Relaxed structures from a DFT study of these cases:
- an O vacancy with added F near the interface of amorphous HfO2 on amorphous In3GaZn2O8
- an O vacancy near the interface of amorphous HfO2 on amorphous In3GaZn2O8

They can include metastable forms and reference structures, such as a clean host or a free molecule. Learned potentials proposed many of the starting structures, and made any amorphous part.

A periodic cell (Ga10Hf40In30O159Zn20, charge +1, net moment 1 μB), relaxed in r2SCAN:
259
Lattice="11 0 0 0 11 0 0 0 26.6804" pbc="T T T"
O 4.312 5.78 0.317
In 1.701 9.297 0.288
O 5.067 0.021 0.492
Ga 0.812 4.122 0.744
O 3.465 8.302 0.706
O 10.461 5.413 0.878
In 9.605 1.866 0.98
Zn 5.059 1.894 1.09
O 0.386 7.81 1.118
O 6.981 5.327 1.416
Zn 6.88 7.422 1.412
O 7.374 9.693 1.47
O 8.829 7.374 1.56
In 9.583 9.412 1.813
O 0.541 2.648 1.896
O 0.666 10.251 1.9
In 1.837 1 2.04
O 1.916 5.087 1.977
In 4.838 9.546 1.982
In 3.647 6.529 2.124
In 8.858 5.291 2.342
Zn 7.203 0.422 2.359
O 3.549 2.197 2.406
Ga 0.72 6.494 2.412
O 9.202 0.425 2.49
O 6.404 2.28 2.525
Zn 5.927 4.131 2.467
O 5.375 7.638 2.741
O 9.106 3.222 2.772
O 3.103 10.447 2.928
Zn 3.012 3.828 3.313
O 2.104 7.386 3.28
O 4.59 5.041 3.456
O 5.756 10.724 3.567
O 10.492 5.932 3.657
In 1.507 9.288 3.715
Zn 4.236 0.907 3.819
O 10.239 9.102 3.899
Zn 7.726 2.46 4.002
In 10.957 3.437 3.994
O 0.662 1.311 4.243
O 7.873 5.628 4.249
In 9.922 0.146 4.535
In 5.768 6.59 4.662
In 9.229 7.388 4.705
O 1.833 3.952 4.807
O 7.271 8.112 4.878
O 7.979 0.703 4.982
In 6.623 9.953 5.352
O 3.465 1.396 5.466
O 3.826 6.91 5.643
O 7.029 3.114 5.716
O 9.771 3.685 5.672
O 1.836 9.321 5.762
Ga 8.073 4.674 5.886
In 1.507 1.254 6.217
In 2.585 5.283 6.23
O 4.716 9.733 6.336
O 6.314 5.539 6.385
O 10.661 0.075 6.537
Ga 3.345 8.469 6.481
O 9.906 7.944 6.59
Ga 4.215 0.443 6.855
Zn 5.475 3.622 6.865
In 7.583 1.441 7.003
Zn 0.311 9.204 6.972
O 7.393 10.364 7.267
O 5.514 1.581 7.444
O 3.8 4.234 7.506
O 8.813 5.331 7.498
O 1.002 5.544 7.513
In 10.557 3.994 7.699
O 2.704 0.348 7.893
O 0.828 2.278 7.961
Ga 9.198 7.051 7.99
O 9.039 2.344 8.127
Zn 6.399 6.098 8.189
O 2.844 8.096 8.219
In 10.296 0.625 8.567
O 6.329 4.137 8.827
O 7.586 7.551 8.81
O 0.426 9.748 8.899
Zn 1.526 6.721 8.992
In 6.947 9.618 9.126
Zn 5.339 1.244 9.417
Zn 2.138 1.949 9.373
O 10.483 7.071 9.37
In 2.575 9.814 9.434
In 4.328 4.468 9.54
O 8.952 10.073 9.747
O 4.869 10.306 9.738
O 7.199 1.271 9.761
In 7.986 3.378 9.799
O 10.024 4.256 9.843
O 5.283 6.501 9.836
O 3.982 2.448 9.931
Ga 10.337 8.852 10.222
O 2.711 5.613 10.278
O 10.395 1.184 10.55
O 1.743 8.046 10.704
O 2.333 0.394 10.765
Ga 9.807 5.904 10.832
In 3.775 7.322 11.035
In 6.988 7.035 11.074
O 1.646 2.911 11.201
O 6.619 9.069 11.235
In 8.454 0.6 11.259
O 8.005 5.252 11.253
O 9.13 7.659 11.344
In 10.608 3.02 11.624
Ga 5.145 10.114 11.688
Zn 0.738 0.343 11.807
O 8.504 2.697 11.831
In 3.56 1.871 11.955
O 10.858 9.588 11.982
In 2.08 4.742 12.098
O 4.062 3.98 12.225
O 10.931 5.252 12.189
O 3.624 9.12 12.168
O 5.454 0.879 12.345
O 5.303 6.68 12.603
In 1.397 8.302 12.798
Zn 8.09 4.222 12.974
In 9.152 8.817 13.099
O 8.122 10.729 13.082
O 10.883 1.466 13.181
Ga 4.992 5.018 13.363
O 2.32 6.427 13.455
O 2.696 0.933 13.632
O 5.403 9.848 13.847
O 6.448 4.047 13.921
O 10.703 7.519 13.912
O 1.282 3.848 13.957
O 7.735 7.69 14.026
Zn 5.866 7.975 13.995
Zn 3.424 10.179 14.184
Hf 6.426 0.452 14.272
O 9.352 4.572 14.394
Hf 0.134 5.59 14.372
Zn 9.813 0.763 14.693
Hf 1.271 1.981 14.692
O 2.19 8.678 14.776
O 4.367 5.207 15.146
O 8.139 0.412 15.437
O 5.208 1.97 15.373
Hf 3.113 6.894 15.428
O 0.491 10.933 15.405
Zn 8.488 6.78 15.461
O 10.535 2.442 15.736
O 4.888 7.899 15.693
Hf 5.917 3.899 15.876
O 1.554 5.722 15.995
O 7.216 5.433 16.194
O 3.143 10.582 16.207
O 2.586 2.39 16.259
O 10.08 5.969 16.268
O 5.931 10.743 16.257
O 7.574 2.77 16.36
Hf 9.294 3.893 16.405
Hf 1.339 9.676 16.629
Hf 4.282 0.981 16.894
O 7.614 7.84 17.047
Hf 5.799 8.886 17.185
Hf 7.8 0.894 17.341
O 2.499 7.764 17.348
O 10.787 8.289 17.387
O 0.021 4.116 17.695
Hf 0.637 6.426 17.711
O 9.457 10.64 17.697
Hf 1.866 3.322 17.876
O 5.616 4.329 18.023
Hf 7.039 5.98 18.134
O 8.525 4.612 18.241
O 5.958 1.299 18.339
O 9.241 2.031 18.306
Hf 9.01 8.762 18.366
O 1.334 10.663 18.437
O 5.315 7.332 18.452
O 4.461 9.923 18.47
O 7.204 9.952 18.542
O 3.47 2.063 18.595
O 2.166 5.114 18.757
O 0.944 2.066 19.112
Hf 10.492 0.531 19.235
O 8.242 7.118 19.445
Hf 3.564 8.136 19.377
Hf 5.261 2.944 19.517
Hf 9.947 3.658 19.49
O 10.648 5.917 19.519
O 1.488 7.715 19.763
Hf 2.517 0.71 20.028
O 9.998 9.439 20.013
Hf 5.897 10.637 20.031
O 6.917 2.777 20.466
O 4.576 1.1 20.666
O 9.854 1.909 20.725
Hf 1.494 5.76 20.663
O 3.619 6.569 20.651
O 2.739 9.741 20.705
O 8.711 4.569 20.769
O 5.081 9.028 20.901
O 0.682 0.181 20.982
O 0.465 3.977 21.009
O 4.368 3.804 21.112
Hf 9.258 6.42 21.128
Hf 0.713 9.085 21.209
O 7.339 10.752 21.344
O 2.333 1.962 21.649
O 0.077 7.004 21.895
Hf 0.342 2.143 22.094
Hf 7.493 3.655 22.129
O 8.034 7.698 22.085
O 6.369 5.352 22.323
Hf 4.347 5.584 22.302
O 2.213 5.659 22.544
Hf 3.897 9.191 22.605
Hf 8.224 9.617 22.644
Hf 4.153 2.195 22.66
O 1.969 8.591 22.811
O 10.236 9.45 22.788
O 4.204 0.092 23.081
O 8.767 5.383 23.096
O 6.189 2.423 23.218
O 8.916 2.66 23.284
O 4.801 7.441 23.276
O 4.009 4.072 23.618
O 0.622 0.701 23.721
O 0.454 3.279 23.797
Hf 7.215 6.702 23.817
Hf 1.309 6.913 23.843
O 7.261 8.757 24.223
O 8.63 10.992 24.219
O 3.211 1.872 24.538
Hf 9.742 4.22 24.545
Hf 7.527 1.743 24.686
Hf 10.499 10.284 24.706
O 3.738 9.252 24.834
O 6.124 0.252 24.903
O 10.886 5.947 24.889
O 5.712 5.816 24.962
O 2.792 6.337 25.012
O 0.575 8.536 25.235
Hf 4.117 0.164 25.27
Hf 1.172 1.917 25.288
O 8.015 3.58 25.45
O 8.347 6.384 25.483
Hf 3.851 4.34 25.607
Hf 4.453 7.428 25.616
Hf 7.258 9.948 26.086
O 10.837 0.595 26.199
O 10.577 3.14 26.176
O 9.265 9.204 26.207
O 5.277 3.165 26.342
O 2.147 3.551 26.273
Zn 6.741 4.74 26.292
Hf 9.992 7.155 26.363
O 2.377 0.357 26.497
O 6.06 8.297 26.497
O 7.936 1.011 26.611

A periodic cell (Ga10Hf40In30O159Zn20, charge +2), relaxed in r2SCAN:
259
Lattice="11 0 0 0 11 0 0 0 26.6804" pbc="T T T"
O 4.324 5.771 0.326
In 1.71 9.294 0.299
O 5.076 0.012 0.517
O 3.469 8.295 0.728
Ga 0.83 4.109 0.751
O 10.491 5.414 0.898
In 9.625 1.851 0.978
Zn 5.075 1.889 1.087
O 0.387 7.816 1.137
O 6.986 5.32 1.435
Zn 6.897 7.421 1.431
O 7.401 9.676 1.492
O 8.845 7.367 1.597
In 9.621 9.404 1.823
O 0.568 2.641 1.917
O 0.708 10.233 1.947
O 1.93 5.072 1.996
In 4.851 9.534 1.997
In 1.862 0.982 2.058
In 3.658 6.52 2.124
In 8.873 5.283 2.339
Zn 7.224 0.411 2.352
O 3.568 2.184 2.418
Ga 0.73 6.487 2.415
O 9.234 0.415 2.5
O 6.411 2.271 2.535
Zn 5.934 4.124 2.482
O 9.129 3.215 2.768
O 5.379 7.628 2.769
O 3.13 10.433 2.98
Zn 3.021 3.818 3.311
O 2.121 7.357 3.302
O 4.596 5.036 3.477
O 5.787 10.712 3.587
O 10.51 5.919 3.668
Zn 4.275 0.906 3.828
In 1.563 9.257 3.778
O 10.284 9.097 3.921
Zn 7.758 2.436 3.983
In 10.978 3.435 3.986
O 7.892 5.634 4.24
O 0.694 1.308 4.258
In 9.965 0.139 4.544
In 5.771 6.588 4.675
In 9.244 7.382 4.692
O 1.856 3.915 4.826
O 7.282 8.1 4.897
O 8.021 0.687 4.967
In 6.647 9.944 5.37
O 3.505 1.384 5.476
O 7.058 3.091 5.684
O 9.789 3.668 5.66
O 3.859 6.899 5.749
O 1.879 9.203 5.844
Ga 8.083 4.657 5.855
In 1.545 1.314 6.228
In 2.614 5.253 6.239
O 6.311 5.49 6.358
O 4.75 9.716 6.389
O 10.716 0.085 6.542
O 9.895 7.974 6.569
Ga 3.4 8.441 6.626
Zn 5.493 3.583 6.848
Ga 4.249 0.438 6.878
In 7.638 1.441 6.98
Zn 0.315 9.206 6.992
O 7.48 10.366 7.246
O 5.571 1.57 7.422
O 8.804 5.351 7.448
O 3.814 4.185 7.507
O 1.006 5.558 7.472
In 10.548 4.012 7.693
O 2.723 0.379 7.881
O 0.851 2.323 7.953
Ga 9.141 7.091 7.951
O 9.082 2.327 8.12
Zn 6.456 6.04 8.16
O 2.978 8.093 8.442
In 10.338 0.597 8.59
O 6.369 4.058 8.795
O 7.545 7.577 8.773
O 0.528 9.753 8.898
Zn 1.406 6.684 9.003
In 7.042 9.688 9.133
O 10.399 7.03 9.302
Zn 5.414 1.313 9.418
Zn 2.12 2.041 9.395
In 4.365 4.442 9.539
In 2.648 9.944 9.48
O 4.938 10.394 9.648
O 7.275 1.185 9.746
In 8.023 3.345 9.796
O 10.03 4.258 9.828
O 5.338 6.395 9.781
O 9.078 10.037 9.769
O 4.003 2.45 9.926
O 2.7 5.624 10.205
Ga 10.521 8.786 10.281
O 10.446 1.222 10.552
In 3.745 7.369 10.664
O 2.304 0.504 10.774
Ga 9.796 5.914 10.818
O 1.325 7.898 10.757
In 6.987 7.047 11.061
O 1.659 2.993 11.193
O 7.997 5.256 11.231
O 6.603 9.072 11.175
In 8.544 0.578 11.278
O 9.159 7.662 11.355
In 10.623 3.054 11.645
O 3.51 9.14 11.643
Ga 5.127 10.127 11.609
O 8.509 2.693 11.815
Zn 0.753 0.375 11.873
In 3.557 1.931 11.964
In 2.081 4.824 12.081
O 10.838 9.667 12.091
O 4.063 4.041 12.182
O 10.911 5.25 12.187
O 5.426 0.901 12.309
O 5.278 6.74 12.533
In 1.345 8.276 12.813
Zn 8.088 4.222 12.958
In 9.134 8.819 13.104
O 8.023 10.699 13.052
O 10.836 1.505 13.204
Ga 4.997 5.092 13.318
O 2.257 6.424 13.497
O 2.649 0.959 13.611
O 5.205 9.834 13.683
O 1.275 3.857 13.94
O 6.434 4.094 13.888
O 10.659 7.513 13.955
Zn 5.81 7.999 13.956
O 7.686 7.757 14.056
Hf 6.361 0.406 14.218
Zn 3.352 10.268 14.288
O 9.338 4.567 14.392
Hf 0.12 5.589 14.382
Zn 9.791 0.781 14.739
Hf 1.241 2.018 14.703
O 2.207 8.71 14.729
O 4.361 5.238 15.11
O 5.212 1.969 15.327
O 8.081 0.436 15.41
Hf 3.092 6.898 15.424
O 0.462 10.936 15.409
Zn 8.47 6.803 15.454
O 4.865 7.914 15.672
O 10.526 2.457 15.763
Hf 5.907 3.916 15.836
O 1.54 5.712 16.01
O 2.591 2.422 16.248
O 7.216 5.434 16.189
O 5.838 10.685 16.157
O 10.057 5.973 16.274
O 3.077 10.62 16.255
O 7.558 2.789 16.354
Hf 9.269 3.917 16.415
Hf 1.286 9.68 16.656
Hf 4.27 1.011 16.867
O 7.593 7.835 17.056
Hf 5.777 8.877 17.175
Hf 7.793 0.918 17.325
O 2.459 7.783 17.327
O 10.753 8.287 17.396
O 0.003 4.126 17.707
Hf 0.614 6.426 17.716
O 9.443 10.647 17.688
Hf 1.85 3.331 17.877
O 5.598 4.324 18.004
Hf 7.019 5.98 18.131
O 5.937 1.301 18.287
O 9.217 2.034 18.312
O 8.506 4.616 18.255
O 5.283 7.316 18.436
Hf 8.981 8.77 18.37
O 4.451 9.906 18.469
O 7.179 9.973 18.508
O 1.295 10.653 18.452
O 3.453 2.062 18.588
O 2.151 5.116 18.763
O 0.927 2.065 19.11
Hf 10.466 0.532 19.245
Hf 3.552 8.133 19.379
Hf 5.251 2.942 19.503
Hf 9.935 3.661 19.498
O 10.633 5.917 19.531
O 8.219 7.122 19.453
O 1.476 7.715 19.763
Hf 2.502 0.709 20.024
O 9.978 9.444 20.017
Hf 5.88 10.623 20.023
O 6.904 2.763 20.459
O 4.57 1.092 20.653
O 9.84 1.914 20.735
Hf 1.482 5.761 20.671
O 3.607 6.566 20.657
O 2.725 9.742 20.707
O 8.702 4.568 20.783
O 5.065 9.016 20.896
O 0.667 0.184 20.988
O 0.459 3.973 21.017
O 4.37 3.796 21.109
Hf 9.246 6.423 21.129
Hf 0.701 9.085 21.21
O 7.324 10.724 21.339
O 2.331 1.955 21.651
O 0.069 7.004 21.902
Hf 0.34 2.14 22.095
Hf 7.483 3.638 22.127
O 8.025 7.695 22.102
O 6.368 5.34 22.335
Hf 4.344 5.576 22.298
O 2.21 5.654 22.553
Hf 3.889 9.184 22.606
Hf 4.153 2.185 22.66
Hf 8.21 9.614 22.66
O 1.959 8.591 22.817
O 10.223 9.449 22.798
O 4.213 0.082 23.088
O 8.765 5.377 23.116
O 6.187 2.411 23.232
O 8.903 2.656 23.3
O 4.792 7.434 23.284
O 4.008 4.064 23.619
O 0.623 0.692 23.733
O 0.45 3.266 23.809
Hf 7.222 6.689 23.827
Hf 1.312 6.908 23.849
O 7.259 8.745 24.248
O 8.625 10.986 24.243
O 3.213 1.858 24.544
Hf 9.742 4.211 24.551
Hf 7.523 1.743 24.706
Hf 10.501 10.278 24.711
O 3.733 9.246 24.848
O 6.127 0.244 24.928
O 10.887 5.943 24.898
O 5.716 5.813 24.974
O 2.793 6.334 25.03
Hf 4.123 0.155 25.278
Hf 1.181 1.909 25.293
O 0.578 8.531 25.25
O 8.033 3.567 25.488
O 8.347 6.38 25.512
Hf 3.862 4.335 25.607
Hf 4.457 7.424 25.62
Hf 7.267 9.937 26.103
O 10.852 0.582 26.218
O 10.593 3.135 26.196
O 9.275 9.196 26.229
O 5.291 3.158 26.345
O 2.164 3.541 26.283
Zn 6.752 4.744 26.303
Hf 10.002 7.149 26.369
O 2.392 0.351 26.524
O 6.053 8.297 26.534
O 7.938 1.001 26.641

A periodic cell (Ga10Hf40In30O159Zn20, charge +2), relaxed in HSE06:
259
Lattice="11 0 0 0 11 0 0 0 26.6804" pbc="T T T"
O 4.32 5.819 0.323
In 1.704 9.285 0.291
O 5.055 0.043 0.529
O 3.476 8.329 0.714
Ga 0.822 4.109 0.76
O 10.488 5.419 0.902
In 9.64 1.848 0.981
Zn 5.079 1.909 1.117
O 0.397 7.818 1.122
O 7.024 5.34 1.432
Zn 6.897 7.434 1.427
O 7.41 9.704 1.478
O 8.851 7.393 1.574
In 9.612 9.424 1.815
O 0.594 2.618 1.912
O 0.7 10.244 1.923
In 1.896 0.975 1.969
O 1.932 5.099 1.967
In 4.842 9.558 1.991
In 3.662 6.554 2.119
Zn 7.216 0.418 2.373
O 3.565 2.18 2.442
In 8.893 5.3 2.356
Ga 0.734 6.499 2.409
O 9.231 0.43 2.5
O 6.447 2.302 2.529
Zn 5.953 4.153 2.465
O 9.173 3.236 2.783
O 5.375 7.66 2.76
O 3.107 10.44 2.95
Zn 3.024 3.85 3.274
O 2.122 7.396 3.265
O 4.608 5.067 3.446
O 5.758 10.725 3.59
O 10.493 6 3.655
In 1.536 9.278 3.74
Zn 4.211 0.885 3.863
O 10.261 9.123 3.908
Zn 7.777 2.458 3.986
In 10.999 3.386 4.014
O 7.9 5.647 4.247
O 0.652 1.311 4.325
In 9.939 0.139 4.549
In 5.759 6.601 4.673
In 9.227 7.41 4.685
O 1.85 4.008 4.763
O 7.266 8.116 4.883
O 8.003 0.685 4.962
In 6.619 9.947 5.364
O 3.451 1.332 5.523
O 7.08 3.103 5.696
O 9.809 3.698 5.663
O 3.827 6.909 5.713
O 1.847 9.265 5.796
Ga 8.098 4.67 5.859
In 2.597 5.261 6.233
In 1.513 1.165 6.276
O 6.319 5.514 6.346
O 4.73 9.713 6.369
O 10.656 0.037 6.558
O 9.898 7.922 6.567
Ga 3.357 8.459 6.576
Ga 4.241 0.418 6.92
Zn 5.511 3.598 6.853
In 7.623 1.436 6.971
Zn 0.299 9.177 6.994
O 7.434 10.373 7.242
O 5.561 1.574 7.411
O 3.832 4.232 7.486
O 8.804 5.316 7.473
O 1.028 5.501 7.516
In 10.562 3.972 7.692
O 2.728 0.308 7.937
O 0.84 2.257 7.953
Ga 9.168 7.043 7.962
O 9.076 2.3 8.102
Zn 6.442 6.037 8.16
O 2.888 8.095 8.348
In 10.304 0.576 8.6
O 6.359 4.072 8.808
O 7.563 7.554 8.77
O 0.484 9.745 8.901
Zn 1.465 6.701 9.005
In 7.038 9.65 9.119
O 10.424 7.011 9.314
Zn 5.419 1.322 9.415
Zn 2.129 1.957 9.388
In 4.341 4.448 9.507
In 2.615 9.831 9.533
O 5.013 10.394 9.636
O 7.278 1.261 9.771
In 8.024 3.346 9.784
O 10.023 4.231 9.822
O 5.32 6.396 9.8
O 9.037 10.039 9.777
O 3.996 2.461 9.925
O 2.717 5.632 10.269
Ga 10.503 8.782 10.281
O 10.426 1.194 10.557
O 2.314 0.448 10.78
Ga 9.809 5.889 10.811
O 1.345 7.969 10.762
In 3.81 7.259 10.92
In 7.009 7.022 11.012
O 1.649 2.952 11.193
O 8.009 5.253 11.23
O 6.617 9.024 11.183
In 8.52 0.591 11.276
O 9.168 7.644 11.341
In 10.62 3.026 11.624
O 3.566 9.133 11.603
Ga 5.165 10.123 11.58
O 8.525 2.7 11.815
Zn 0.742 0.359 11.867
In 3.554 1.901 11.949
In 2.07 4.763 12.103
O 10.804 9.657 12.103
O 4.039 3.999 12.23
O 10.916 5.225 12.179
O 5.423 0.886 12.303
O 5.272 6.696 12.557
In 1.277 8.246 12.823
Zn 8.076 4.206 12.961
O 8.006 10.698 13.037
In 9.096 8.81 13.072
O 10.849 1.501 13.207
Ga 4.974 5.046 13.353
O 2.295 6.43 13.449
O 2.662 0.962 13.61
O 5.21 9.831 13.685
O 6.43 4.085 13.91
O 10.626 7.482 13.935
O 1.274 3.854 13.951
Zn 5.818 7.999 13.955
O 7.689 7.779 14.082
Hf 6.359 0.4 14.216
Zn 3.348 10.257 14.276
O 9.326 4.563 14.4
Hf 0.101 5.565 14.373
Hf 1.248 2.001 14.701
O 2.188 8.705 14.698
Zn 9.8 0.79 14.754
O 4.356 5.229 15.134
O 8.078 0.448 15.401
O 5.217 1.966 15.351
Hf 3.083 6.904 15.409
O 0.477 10.947 15.423
Zn 8.466 6.8 15.465
O 4.858 7.909 15.669
O 10.536 2.466 15.76
Hf 5.912 3.913 15.863
O 1.529 5.726 15.979
O 7.211 5.433 16.204
O 5.846 10.684 16.163
O 2.587 2.405 16.258
O 10.06 5.963 16.269
O 3.088 10.604 16.25
O 7.561 2.79 16.369
Hf 9.273 3.913 16.422
Hf 1.296 9.679 16.666
Hf 4.271 0.999 16.874
O 7.594 7.831 17.071
Hf 5.776 8.872 17.171
Hf 7.79 0.918 17.321
O 2.435 7.784 17.296
O 10.747 8.287 17.399
O 0.009 4.127 17.708
Hf 0.616 6.423 17.697
O 9.433 10.651 17.697
Hf 1.851 3.325 17.877
O 5.61 4.323 18.023
Hf 7.028 5.981 18.143
O 5.938 1.295 18.297
O 9.225 2.036 18.307
O 8.519 4.623 18.253
O 5.289 7.32 18.438
Hf 8.983 8.774 18.377
O 4.458 9.9 18.467
O 7.174 9.969 18.505
O 1.296 10.661 18.453
O 3.46 2.067 18.59
O 2.147 5.121 18.746
O 0.936 2.067 19.115
Hf 10.47 0.539 19.243
Hf 3.579 8.134 19.409
Hf 5.255 2.936 19.518
Hf 9.94 3.666 19.497
O 10.647 5.93 19.529
O 8.229 7.126 19.459
O 1.507 7.724 19.774
Hf 2.499 0.721 20.032
O 9.991 9.454 20.013
Hf 5.875 10.622 20.014
O 6.905 2.759 20.47
O 4.569 1.092 20.65
O 9.85 1.922 20.729
Hf 1.493 5.77 20.661
O 3.621 6.546 20.653
O 2.726 9.759 20.716
O 8.697 4.573 20.773
O 5.047 9.011 20.887
O 0.669 0.195 20.984
O 0.46 3.984 21.009
O 4.387 3.792 21.129
Hf 9.26 6.419 21.126
Hf 0.709 9.094 21.207
O 7.313 10.694 21.333
O 2.336 1.962 21.657
O 0.083 7.011 21.895
Hf 0.344 2.153 22.09
Hf 7.487 3.646 22.129
O 8.046 7.689 22.105
O 6.372 5.348 22.346
Hf 4.346 5.58 22.313
O 2.216 5.662 22.547
Hf 3.888 9.2 22.614
Hf 4.16 2.194 22.67
Hf 8.22 9.607 22.656
O 1.964 8.598 22.814
O 10.232 9.454 22.793
O 4.228 0.096 23.094
O 8.775 5.374 23.099
O 6.196 2.416 23.236
O 8.904 2.667 23.3
O 4.785 7.448 23.275
O 4.017 4.069 23.637
O 0.619 0.709 23.722
O 0.436 3.276 23.809
Hf 7.237 6.687 23.823
Hf 1.318 6.915 23.841
O 7.276 8.74 24.243
O 8.632 10.98 24.23
O 3.211 1.857 24.548
Hf 9.731 4.234 24.562
Hf 7.543 1.742 24.695
Hf 10.512 10.288 24.702
O 3.743 9.263 24.835
O 6.137 0.255 24.943
O 10.901 5.953 24.9
O 5.724 5.842 24.978
O 2.808 6.349 25.016
O 0.591 8.546 25.243
Hf 4.131 0.166 25.283
Hf 1.174 1.932 25.276
O 8.017 3.574 25.467
O 8.377 6.355 25.489
Hf 3.845 4.376 25.619
Hf 4.469 7.449 25.616
Hf 7.291 9.947 26.095
O 10.859 0.6 26.198
O 10.583 3.145 26.203
O 9.293 9.205 26.22
O 2.151 3.555 26.276
Zn 6.748 4.747 26.306
O 5.256 3.22 26.405
Hf 10.006 7.155 26.377
O 2.386 0.343 26.518
O 6.063 8.324 26.526
O 7.971 1.01 26.619
